Relaxed point defects in MgBeFe2Ir4 (I41/amd)

Each is one defect in a periodic cell, named by the atoms that it adds and removes. Nearby atoms may have rearranged, and its site needn't be the most stable one. Unless it was free, the lattice is the bulk crystal's, which may come from another functional.

One Fe vacancy (Be10Fe19Ir40Mg10, net moment 77 μB), relaxed in r2SCAN:
79
Lattice="8.931 2.977 -5.9064 -2.977 8.931 -5.9064 -2.977 8.931 5.9064" pbc="T T T"
Mg 5.962 8.94 -8.868
Be 2.956 11.905 -8.875
Ir 4.482 7.323 -7.387
Ir 7.441 7.318 -7.382
Ir 1.479 10.53 -7.388
Ir 4.49 10.574 -7.434
Ir 4.483 13.242 -7.433
Ir 1.475 13.28 -7.388
Fe -0.002 8.935 -5.972
Fe 5.958 8.959 -6.022
Be 5.99 5.915 -5.867
Mg 3.011 8.956 -5.938
Be -0.045 11.873 -5.862
Mg 3.001 14.857 -5.934
Fe 2.977 5.954 -5.834
Mg -2.977 8.931 -5.838
Fe 2.989 11.907 -5.841
Fe 2.983 17.888 -5.793
Ir 7.318 4.438 -4.393
Ir 4.549 4.455 -4.433
Ir 4.581 7.445 -4.443
Ir -1.364 7.47 -4.393
Ir 1.405 7.453 -4.433
Ir 7.337 7.46 -4.432
Ir -1.371 10.395 -4.393
Ir 1.403 10.419 -4.433
Ir 4.58 10.429 -4.434
Ir -1.397 13.411 -4.428
Ir 1.381 13.386 -4.44
Ir 4.578 13.383 -4.435
Ir 1.397 16.359 -4.428
Ir 1.371 19.375 -4.393
Fe 2.961 2.975 -3.038
Mg 2.977 5.954 -2.952
Be 0.021 8.934 -2.968
Fe 2.993 8.933 -3.038
Be 5.951 8.929 -2.951
Mg -2.985 11.899 -2.961
Mg 2.978 11.909 -2.951
Fe -2.984 14.903 -3.035
Be 0 14.885 -2.956
Fe 2.984 14.867 -3.035
Fe 5.957 5.948 -2.873
Fe -0.003 5.96 -2.873
Fe -0.014 11.904 -2.873
Fe 0.014 17.866 -2.873
Ir 1.477 1.582 -1.465
Ir 1.478 4.354 -1.466
Ir -1.506 7.597 -1.526
Ir 1.502 7.559 -1.482
Ir 4.476 7.554 -1.466
Ir -1.513 10.265 -1.528
Ir 1.498 10.309 -1.482
Ir 4.477 10.326 -1.465
Ir -4.464 13.521 -1.475
Ir -1.505 13.516 -1.481
Ir 1.487 13.49 -1.471
Ir 4.473 13.482 -1.464
Ir -4.473 16.288 -1.464
Ir -1.487 16.28 -1.471
Fe 2.977 5.954 -0.081
Fe -2.981 11.88 -0.115
Fe 2.979 11.904 -0.065
Mg -0.024 5.982 -0.027
Be -2.977 8.931 -0.014
Be 3.022 8.966 0.045
Mg -0.034 11.883 -0.032
Be -3.013 14.923 0.039
Fe -0.006 2.951 0.113
Fe -0.012 8.932 0.066
Ir -1.601 7.456 1.472
Ir 1.596 7.453 1.467
Ir -1.603 10.41 1.472
Ir 1.574 10.42 1.473
Ir -4.36 13.378 1.474
Ir -1.604 13.394 1.463
Fe -2.977 8.931 3.043
Mg -0.001 8.93 2.955
Be -2.974 11.91 2.956
